Relaxed structures from a DFT study of these cases:
- TaCl5 adsorbed on a full inhibitor layer of aniline (bound by aniline → C6H6N* + ½ H2; 2.0 per nm²) on bare W(110)
- the reaction TaCl5 → TaCl4* + Cl* at a full inhibitor layer of aniline (bound by aniline → C6H6N* + ½ H2; 2.0 per nm²) on bare W(110)
- TaCl5 adsorbed on a full inhibitor layer of aniline (bound by aniline → C6H6N* + ½ H2; 2.0 per nm²), less one molecule per cell, on bare W(110)
- the reaction TaCl5 → TaCl4* + Cl* at a full inhibitor layer of aniline (bound by aniline → C6H6N* + ½ H2; 2.0 per nm²), less one molecule per cell, on bare W(110)

They can include metastable forms and reference structures, such as a clean host or a free molecule. Learned potentials proposed many of the starting structures, and made any amorphous part.

A slab (C18Cl5H18N3TaW84), relaxed in r2SCAN+rVV10 with the first 42 atoms held:
129
Lattice="12.9382 0 0 -5.9863 11.47 0 0 0 25" pbc="T T F"
W 3.862 0.273 6
W 11.586 0.819 6
W 6.373 1.365 6
W 1.159 1.912 6
W 8.883 2.458 6
W 3.669 3.004 6
W -1.545 3.55 6
W 6.179 4.096 6
W 0.965 4.643 6
W 8.69 5.189 6
W 3.476 5.735 6
W -1.738 6.281 6
W 5.986 6.827 6
W 0.772 7.374 6
W 8.497 7.92 6
W 3.283 8.466 6
W -1.931 9.012 6
W 5.793 9.558 6
W 0.579 10.104 6
W -4.635 10.651 6
W 3.09 11.197 6
W 0 0 8.235
W 7.724 0.546 8.235
W 2.51 1.092 8.235
W 10.235 1.639 8.235
W 5.021 2.185 8.235
W -0.193 2.731 8.235
W 7.531 3.277 8.235
W 2.317 3.823 8.235
W 10.042 4.37 8.235
W 4.828 4.916 8.235
W -0.386 5.462 8.235
W 7.338 6.008 8.235
W 2.124 6.554 8.235
W -3.09 7.101 8.235
W 4.635 7.647 8.235
W -0.579 8.193 8.235
W 7.145 8.739 8.235
W 1.931 9.285 8.235
W -3.283 9.832 8.235
W 4.441 10.378 8.235
W -0.772 10.924 8.235
W 3.468 5.733 10.448
W 8.489 7.942 10.444
W 3.858 0.257 10.496
W 11.588 0.829 10.474
W 6.369 1.353 10.485
W 1.17 1.902 10.472
W 8.865 2.472 10.463
W 3.687 3.01 10.465
W -1.562 3.547 10.474
W 6.178 4.083 10.456
W 0.96 4.633 10.473
W 8.682 5.2 10.465
W -1.71 6.271 10.458
W 5.972 6.823 10.463
W 0.77 7.368 10.464
W 3.28 8.479 10.482
W -1.94 9.006 10.497
W 5.79 9.586 10.474
W 0.57 10.097 10.484
W -4.636 10.649 10.459
W 3.1 11.218 10.479
W 7.698 0.55 12.644
W 2.509 1.065 12.602
W 7.484 3.301 12.63
W 7.362 5.977 12.624
W -3.096 6.995 12.615
W 4.701 7.686 12.633
W 7.16 8.719 12.589
W 1.977 9.278 12.604
W 10.181 1.652 12.712
W 4.953 2.21 12.676
W -0.167 2.717 12.719
W 2.308 3.82 12.722
W 10.112 4.362 12.708
W 4.845 4.962 12.678
W -0.396 5.459 12.661
W 2.173 6.541 12.69
W -0.495 8.173 12.673
W 4.462 10.377 12.691
W -0.757 10.891 12.707
W 6.96 11.441 12.72
W -3.276 9.841 12.801
N 10.182 3.123 14.443
N -0.582 6.922 14.402
C 8.63 7.117 14.529
C 4.056 6.334 14.555
C -1.872 7.477 14.615
C -4.463 8.6 14.576
C 11.159 2.145 14.673
C 4.023 3.867 14.72
C 10.583 0.804 14.808
C 0.487 1.299 14.775
C 4.789 5.087 14.834
C 1.906 5.189 14.82
C 2.614 6.444 14.841
C -2.984 6.566 14.762
H 4.628 7.242 14.849
C 5.538 11.16 14.78
Cl 6.529 0.027 14.918
H 3.848 1.889 14.908
C -0.37 2.485 14.859
N 4.622 2.567 14.923
C 2.568 3.897 14.88
H 7.79 6.517 14.92
C -2.03 8.903 14.91
C 6.938 11.438 14.941
H 9.362 2.951 15.018
H 7.493 8.922 14.954
C -3.345 9.432 15.008
H 1.525 1.421 15.085
H 0.115 7.174 15.098
H 0.893 5.18 15.205
H -2.829 5.598 15.225
H 5.201 10.193 15.162
Cl 7.372 3.302 15.265
H 9.68 0.705 15.404
H 5.702 5.118 15.407
H -1.219 9.436 15.395
H -5.36 10.715 15.415
H 2.278 7.245 15.494
H 2.141 3.163 15.559
H -0.12 3.279 15.558
H -3.496 10.323 15.602
Ta 5.81 1.96 16.542
Cl 4.177 0.428 17.187
Cl 7.605 1.192 17.818
Cl 5.118 3.642 17.924

A slab (C18Cl5H18N3TaW84), relaxed in r2SCAN+rVV10 with the first 42 atoms held:
129
Lattice="12.9382 0 0 -5.9863 11.47 0 0 0 25" pbc="T T F"
W 3.862 0.273 6
W 11.586 0.819 6
W 6.373 1.365 6
W 1.159 1.912 6
W 8.883 2.458 6
W 3.669 3.004 6
W -1.545 3.55 6
W 6.179 4.096 6
W 0.965 4.643 6
W 8.69 5.189 6
W 3.476 5.735 6
W -1.738 6.281 6
W 5.986 6.827 6
W 0.772 7.374 6
W 8.497 7.92 6
W 3.283 8.466 6
W -1.931 9.012 6
W 5.793 9.558 6
W 0.579 10.104 6
W -4.635 10.651 6
W 3.09 11.197 6
W 0 0 8.235
W 7.724 0.546 8.235
W 2.51 1.092 8.235
W 10.235 1.639 8.235
W 5.021 2.185 8.235
W -0.193 2.731 8.235
W 7.531 3.277 8.235
W 2.317 3.823 8.235
W 10.042 4.37 8.235
W 4.828 4.916 8.235
W -0.386 5.462 8.235
W 7.338 6.008 8.235
W 2.124 6.554 8.235
W -3.09 7.101 8.235
W 4.635 7.647 8.235
W -0.579 8.193 8.235
W 7.145 8.739 8.235
W 1.931 9.285 8.235
W -3.283 9.832 8.235
W 4.441 10.378 8.235
W -0.772 10.924 8.235
W 6.375 1.351 10.431
W -1.936 8.995 10.45
W 3.851 0.275 10.481
W 11.586 0.826 10.476
W 1.167 1.907 10.499
W 8.863 2.462 10.451
W 3.678 3.011 10.504
W -1.576 3.54 10.465
W 6.181 4.075 10.452
W 0.935 4.638 10.457
W 8.702 5.216 10.471
W 3.465 5.728 10.479
W -1.731 6.288 10.463
W 5.971 6.811 10.482
W 0.782 7.388 10.454
W 8.496 7.937 10.467
W 3.297 8.466 10.48
W 5.802 9.566 10.506
W 0.584 10.084 10.469
W -4.634 10.662 10.471
W 3.091 11.197 10.492
W 7.494 3.241 12.527
W -0.766 10.913 12.546
W 7.691 0.546 12.641
W -0.441 5.432 12.57
W 7.359 5.965 12.617
W 2.093 6.597 12.615
W 7.181 8.661 12.613
W 2.545 1.09 12.714
W 10.175 1.64 12.697
W 5 2.15 12.684
W -0.184 2.734 12.741
W 2.23 3.927 12.717
W 10.074 4.354 12.698
W 4.683 7.619 12.661
W -0.562 8.182 12.742
W 1.935 9.262 12.666
W -3.267 9.839 12.713
W 4.512 10.367 12.688
W -5.947 11.457 12.734
W 4.954 4.878 12.773
W -3.085 7.056 12.784
N 3.784 1.816 14.43
N 10.064 3.106 14.447
C 4.086 6.03 14.545
C -1.535 9.697 14.484
C 2.704 5.419 14.563
C 11.07 2.141 14.687
C 3.834 3.225 14.662
C -1.599 7.238 14.701
C 5.539 11.152 14.742
C 10.56 0.782 14.787
C 2.589 3.963 14.821
C -3.71 8.565 14.754
C -2.968 9.808 14.835
H -0.971 10.607 14.771
Cl 1.908 10.556 14.819
C 0.426 1.344 14.887
C -0.468 2.495 14.89
H 4.132 7.094 14.855
C -3.064 7.252 14.906
C -0.806 8.47 14.899
H 9.223 2.9 14.98
C 5.109 3.831 14.952
C 5.225 5.242 14.991
C 6.934 11.457 14.963
H 1.951 6.01 15.102
H -1.129 6.33 15.094
H 8.191 8.585 15.107
H 5.214 10.184 15.136
H 4.193 1.252 15.175
H 1.441 1.523 15.224
H 5.935 3.199 15.265
H 9.666 0.64 15.382
H 6.1 5.723 15.413
H -5.353 10.724 15.417
H -0.237 3.338 15.533
H -3.285 10.597 15.508
H 1.885 3.608 15.568
H 9.433 6.524 15.576
N 0.044 8.52 16.013
H 0.297 7.566 16.278
Cl 2.955 8.242 17.006
Cl -0.592 11.362 17.066
Ta 1.114 9.701 17.194
Cl 2.545 11.461 17.874
Cl 0.485 8.886 19.229

A slab (C18Cl5H18N3TaW84), relaxed in r2SCAN+rVV10 with the first 42 atoms held:
129
Lattice="12.9382 0 0 -5.9863 11.47 0 0 0 25" pbc="T T F"
W 3.862 0.273 6
W 11.586 0.819 6
W 6.373 1.365 6
W 1.159 1.912 6
W 8.883 2.458 6
W 3.669 3.004 6
W -1.545 3.55 6
W 6.179 4.096 6
W 0.965 4.643 6
W 8.69 5.189 6
W 3.476 5.735 6
W -1.738 6.281 6
W 5.986 6.827 6
W 0.772 7.374 6
W 8.497 7.92 6
W 3.283 8.466 6
W -1.931 9.012 6
W 5.793 9.558 6
W 0.579 10.104 6
W -4.635 10.651 6
W 3.09 11.197 6
W 0 0 8.235
W 7.724 0.546 8.235
W 2.51 1.092 8.235
W 10.235 1.639 8.235
W 5.021 2.185 8.235
W -0.193 2.731 8.235
W 7.531 3.277 8.235
W 2.317 3.823 8.235
W 10.042 4.37 8.235
W 4.828 4.916 8.235
W -0.386 5.462 8.235
W 7.338 6.008 8.235
W 2.124 6.554 8.235
W -3.09 7.101 8.235
W 4.635 7.647 8.235
W -0.579 8.193 8.235
W 7.145 8.739 8.235
W 1.931 9.285 8.235
W -3.283 9.832 8.235
W 4.441 10.378 8.235
W -0.772 10.924 8.235
W 3.678 3.016 10.441
W 3.464 5.74 10.43
W 8.488 7.943 10.44
W 3.872 0.26 10.506
W 11.589 0.81 10.472
W 6.38 1.352 10.494
W 1.176 1.9 10.455
W 8.879 2.468 10.465
W -1.564 3.544 10.464
W 6.177 4.075 10.455
W 0.957 4.638 10.453
W 8.678 5.19 10.458
W -1.711 6.27 10.455
W 5.972 6.823 10.456
W 0.769 7.387 10.48
W 3.282 8.488 10.489
W -1.932 9.015 10.532
W 5.793 9.578 10.468
W 0.56 10.097 10.491
W -4.624 10.648 10.46
W 3.099 11.201 10.5
W 2.504 1.07 12.603
W -0.394 5.44 12.635
W 7.346 5.976 12.597
W -3.118 6.958 12.588
W 4.691 7.663 12.588
W 7.158 8.705 12.581
W 7.684 0.573 12.662
W 10.211 1.615 12.693
W 4.937 2.235 12.685
W -0.158 2.724 12.67
W 7.474 3.297 12.709
W 2.309 3.842 12.676
W 10.116 4.318 12.707
W 4.839 4.99 12.663
W 2.158 6.536 12.673
W -0.517 8.179 12.74
W 1.913 9.27 12.681
W -5.944 11.4 12.685
W -3.28 9.822 12.802
W 4.437 10.436 12.788
W -0.752 11.009 12.837
N 10.278 2.995 14.418
N -0.608 6.746 14.379
C 8.593 7.041 14.475
C 0.69 1.317 14.582
C 11.336 2.073 14.568
C 4.016 6.344 14.569
C -1.91 7.249 14.615
C -4.444 8.533 14.572
C 10.832 0.684 14.731
C 3.992 3.887 14.696
C -3.054 6.378 14.689
C -0.218 2.472 14.791
N 4.573 2.604 14.779
C 2.543 3.893 14.829
C 4.75 5.099 14.825
C 1.873 5.175 14.776
C 2.572 6.431 14.825
Cl 3.13 9.567 14.784
H 1.74 1.481 14.851
H 7.717 6.491 14.854
H 4.582 7.236 14.888
C -2.015 8.644 14.906
C 5.841 11.116 14.88
C -5.732 11.455 14.913
H 9.506 2.791 15.049
H 7.547 8.881 15.006
C -3.274 9.299 14.989
Ta 6.463 1.725 15.078
H 0.067 6.976 15.104
Cl 7.609 3.857 15.187
H 0.861 5.145 15.155
H 9.968 5.405 15.165
H 9.941 0.592 15.344
H 3.936 1.989 15.28
H 5.555 10.182 15.348
H 5.647 5.104 15.423
H -1.15 9.093 15.37
H -5.024 10.78 15.355
Cl -0.925 11.265 15.388
H -0.001 3.218 15.549
H 2.128 3.154 15.508
H 2.21 7.229 15.463
H -3.356 10.139 15.667
Cl 8.111 0.671 16.394
Cl 5.71 2.41 17.38

A slab (C12Cl5H12N2TaW84), relaxed in r2SCAN+rVV10 with the first 42 atoms held:
116
Lattice="12.9382 0 0 -5.9863 11.47 0 0 0 25" pbc="T T F"
W 3.862 0.273 6
W 11.586 0.819 6
W 6.373 1.365 6
W 1.159 1.912 6
W 8.883 2.458 6
W 3.669 3.004 6
W -1.545 3.55 6
W 6.179 4.096 6
W 0.965 4.643 6
W 8.69 5.189 6
W 3.476 5.735 6
W -1.738 6.281 6
W 5.986 6.827 6
W 0.772 7.374 6
W 8.497 7.92 6
W 3.283 8.466 6
W -1.931 9.012 6
W 5.793 9.558 6
W 0.579 10.104 6
W -4.635 10.651 6
W 3.09 11.197 6
W 0 0 8.235
W 7.724 0.546 8.235
W 2.51 1.092 8.235
W 10.235 1.639 8.235
W 5.021 2.185 8.235
W -0.193 2.731 8.235
W 7.531 3.277 8.235
W 2.317 3.823 8.235
W 10.042 4.37 8.235
W 4.828 4.916 8.235
W -0.386 5.462 8.235
W 7.338 6.008 8.235
W 2.124 6.554 8.235
W -3.09 7.101 8.235
W 4.635 7.647 8.235
W -0.579 8.193 8.235
W 7.145 8.739 8.235
W 1.931 9.285 8.235
W -3.283 9.832 8.235
W 4.441 10.378 8.235
W -0.772 10.924 8.235
W 6.365 1.335 10.447
W 0.933 4.639 10.447
W 3.837 0.29 10.463
W 11.584 0.817 10.479
W 1.162 1.915 10.505
W 8.857 2.46 10.461
W 3.679 3.02 10.49
W -1.577 3.534 10.469
W 6.183 4.086 10.458
W 8.696 5.198 10.464
W 3.47 5.736 10.465
W -1.741 6.278 10.471
W 5.976 6.817 10.482
W 0.786 7.407 10.455
W 8.505 7.922 10.474
W 3.309 8.48 10.476
W -1.937 9.015 10.47
W 5.805 9.573 10.488
W 0.584 10.094 10.467
W -4.624 10.66 10.473
W 3.08 11.186 10.506
W 7.485 3.273 12.521
W 5.009 2.185 12.636
W -0.429 5.419 12.572
W 7.397 6.008 12.642
W 2.118 6.558 12.579
W -3.076 7.075 12.631
W 4.701 7.637 12.62
W 7.187 8.682 12.609
W -0.807 10.891 12.619
W 7.596 0.512 12.742
W 2.538 1.12 12.658
W 10.169 1.631 12.66
W 2.227 3.939 12.724
W 10.079 4.372 12.735
W -0.515 8.161 12.699
W 2.011 9.268 12.742
W -3.269 9.778 12.66
W 4.507 10.408 12.736
W -5.908 11.451 12.732
W -0.194 2.735 12.751
W 4.954 4.891 12.773
N 3.798 1.921 14.359
N 10.026 2.99 14.412
C 4.046 6.097 14.538
C 11.065 2.044 14.624
C 3.827 3.328 14.604
C 2.662 5.486 14.571
C 10.608 0.637 14.727
C 2.569 4.03 14.828
H 4.108 7.163 14.825
C 5.655 11.073 14.764
C 0.452 1.356 14.907
C -0.498 2.455 14.898
Ta 0.315 10.046 14.912
Cl -2.232 10.478 14.89
H 9.21 2.801 14.988
C 5.095 3.928 14.952
C 5.191 5.331 15.001
C -5.911 11.454 14.979
H 4.135 1.341 15.126
H 1.899 6.069 15.102
Cl 7.36 0.828 15.239
H 1.46 1.582 15.236
Cl -0.575 7.747 15.166
Cl 2.54 9.151 15.24
H 5.382 10.1 15.172
H 9.721 0.461 15.327
H 5.911 3.294 15.283
H 6.062 5.832 15.406
H -5.21 10.741 15.391
H -0.327 3.311 15.543
H 1.892 3.658 15.591
Cl -0.046 10.262 17.297

A slab (C12Cl5H12N2TaW84), relaxed in r2SCAN+rVV10 with the first 42 atoms held:
116
Lattice="12.9382 0 0 -5.9863 11.47 0 0 0 25" pbc="T T F"
W 3.862 0.273 6
W 11.586 0.819 6
W 6.373 1.365 6
W 1.159 1.912 6
W 8.883 2.458 6
W 3.669 3.004 6
W -1.545 3.55 6
W 6.179 4.096 6
W 0.965 4.643 6
W 8.69 5.189 6
W 3.476 5.735 6
W -1.738 6.281 6
W 5.986 6.827 6
W 0.772 7.374 6
W 8.497 7.92 6
W 3.283 8.466 6
W -1.931 9.012 6
W 5.793 9.558 6
W 0.579 10.104 6
W -4.635 10.651 6
W 3.09 11.197 6
W 0 0 8.235
W 7.724 0.546 8.235
W 2.51 1.092 8.235
W 10.235 1.639 8.235
W 5.021 2.185 8.235
W -0.193 2.731 8.235
W 7.531 3.277 8.235
W 2.317 3.823 8.235
W 10.042 4.37 8.235
W 4.828 4.916 8.235
W -0.386 5.462 8.235
W 7.338 6.008 8.235
W 2.124 6.554 8.235
W -3.09 7.101 8.235
W 4.635 7.647 8.235
W -0.579 8.193 8.235
W 7.145 8.739 8.235
W 1.931 9.285 8.235
W -3.283 9.832 8.235
W 4.441 10.378 8.235
W -0.772 10.924 8.235
W 8.863 2.473 10.445
W 6.183 4.09 10.439
W 0.933 4.623 10.447
W 0.791 7.378 10.427
W 3.857 0.28 10.489
W 11.587 0.824 10.478
W 6.37 1.341 10.455
W 1.164 1.904 10.509
W 3.679 3.009 10.506
W -1.571 3.542 10.477
W 8.696 5.21 10.458
W 3.469 5.73 10.471
W -1.749 6.265 10.468
W 5.97 6.824 10.473
W 8.504 7.93 10.479
W 3.3 8.484 10.478
W -1.936 9.035 10.488
W 5.804 9.577 10.492
W 0.587 10.083 10.479
W -4.618 10.667 10.481
W 3.091 11.191 10.492
W 7.487 3.292 12.512
W 7.688 0.577 12.618
W -0.45 5.414 12.625
W 7.365 6.015 12.629
W 2.138 6.563 12.553
W -0.502 8.099 12.577
W 7.151 8.7 12.582
W 2.551 1.054 12.717
W 10.158 1.658 12.676
W 4.978 2.219 12.651
W 2.224 3.92 12.713
W 10.069 4.409 12.725
W 4.957 4.916 12.749
W -3.143 7.08 12.664
W 4.684 7.642 12.653
W 1.971 9.249 12.744
W -3.193 9.855 12.721
W 4.475 10.391 12.703
W -0.735 10.88 12.702
W -5.943 11.452 12.748
W -0.196 2.735 12.757
N 3.725 1.838 14.39
N 9.995 3.078 14.424
C 4.074 6.044 14.547
C 3.786 3.238 14.639
C 2.694 5.44 14.559
C 10.983 2.098 14.683
C 5.497 11.118 14.747
C 10.483 0.721 14.772
C 2.562 3.993 14.826
Cl -3.073 8.519 14.832
Cl 6.428 0.31 14.853
C 0.354 1.338 14.948
C -0.558 2.467 14.908
H 9.143 2.9 14.948
C 5.082 3.829 14.9
Cl -0.417 6.823 14.924
H 4.135 7.109 14.856
Ta -0.496 9.358 14.923
C 5.211 5.243 14.968
C 6.884 11.449 14.994
H 4.13 1.248 15.115
H 1.939 6.042 15.071
H 5.191 10.136 15.121
H 5.896 3.192 15.231
H 9.568 0.545 15.332
H 1.365 1.532 15.287
Cl 1.917 9.09 15.302
H 6.094 5.708 15.389
H -5.383 10.711 15.414
H -0.352 3.329 15.536
H 1.837 3.642 15.553
Cl -1.407 10.168 16.977

A slab (C12Cl5H12N2TaW84), relaxed in r2SCAN+rVV10 with the first 42 atoms held:
116
Lattice="12.9382 0 0 -5.9863 11.47 0 0 0 25" pbc="T T F"
W 3.862 0.273 6
W 11.586 0.819 6
W 6.373 1.365 6
W 1.159 1.912 6
W 8.883 2.458 6
W 3.669 3.004 6
W -1.545 3.55 6
W 6.179 4.096 6
W 0.965 4.643 6
W 8.69 5.189 6
W 3.476 5.735 6
W -1.738 6.281 6
W 5.986 6.827 6
W 0.772 7.374 6
W 8.497 7.92 6
W 3.283 8.466 6
W -1.931 9.012 6
W 5.793 9.558 6
W 0.579 10.104 6
W -4.635 10.651 6
W 3.09 11.197 6
W 0 0 8.235
W 7.724 0.546 8.235
W 2.51 1.092 8.235
W 10.235 1.639 8.235
W 5.021 2.185 8.235
W -0.193 2.731 8.235
W 7.531 3.277 8.235
W 2.317 3.823 8.235
W 10.042 4.37 8.235
W 4.828 4.916 8.235
W -0.386 5.462 8.235
W 7.338 6.008 8.235
W 2.124 6.554 8.235
W -3.09 7.101 8.235
W 4.635 7.647 8.235
W -0.579 8.193 8.235
W 7.145 8.739 8.235
W 1.931 9.285 8.235
W -3.283 9.832 8.235
W 4.441 10.378 8.235
W -0.772 10.924 8.235
W 6.386 1.342 10.449
W 6.177 4.093 10.449
W 0.933 4.646 10.446
W 3.465 5.743 10.448
W 3.844 0.291 10.466
W 11.588 0.812 10.47
W 1.166 1.896 10.498
W 8.866 2.47 10.46
W 3.686 3.011 10.464
W -1.574 3.538 10.462
W 8.683 5.188 10.465
W -1.74 6.277 10.473
W 5.971 6.818 10.481
W 0.783 7.398 10.472
W 8.502 7.918 10.469
W 3.292 8.473 10.495
W -1.933 9.014 10.473
W 5.8 9.567 10.486
W 0.584 10.088 10.477
W -4.619 10.655 10.476
W 3.085 11.187 10.499
W 10.196 1.627 12.641
W 5.018 2.189 12.631
W 7.483 3.321 12.583
W 2.215 3.869 12.646
W -0.404 5.409 12.581
W 7.376 5.986 12.631
W -3.086 7.066 12.618
W 7.183 8.668 12.604
W -0.792 10.911 12.643
W 7.615 0.533 12.682
W 2.575 1.127 12.688
W -0.206 2.69 12.736
W 10.1 4.366 12.732
W 4.794 4.926 12.703
W 2.134 6.575 12.68
W 4.708 7.623 12.65
W -0.554 8.172 12.694
W -3.275 9.784 12.651
W 4.502 10.389 12.716
W -5.919 11.427 12.732
W 1.978 9.304 12.77
N 3.909 2.256 14.384
N 10.098 3.033 14.403
C 3.639 3.674 14.545
C 11.087 2.05 14.621
C 10.564 0.677 14.733
Cl 7.217 2.116 14.733
C 4.118 6.086 14.713
C 5.565 11.066 14.749
C 0.451 1.258 14.842
C 2.223 3.926 14.788
C 1.764 5.297 14.768
C 2.68 6.391 14.845
C -0.457 2.409 14.87
C 4.625 4.715 14.853
Ta 0.192 10.045 14.917
Cl -2.384 10.596 14.889
H 9.266 2.87 14.967
C 6.958 11.376 14.959
H 0.755 5.465 15.147
H 4.786 6.862 15.109
H 5.258 10.099 15.149
H 1.468 1.426 15.184
H 4.189 1.749 15.223
H 9.657 0.548 15.32
Cl -0.691 7.86 15.25
Cl 2.517 9.586 15.305
H 1.709 3.22 15.42
H 5.528 4.496 15.41
H -5.322 10.642 15.402
H 2.395 7.236 15.455
H -0.271 3.226 15.561
Cl 0.109 11.382 16.859
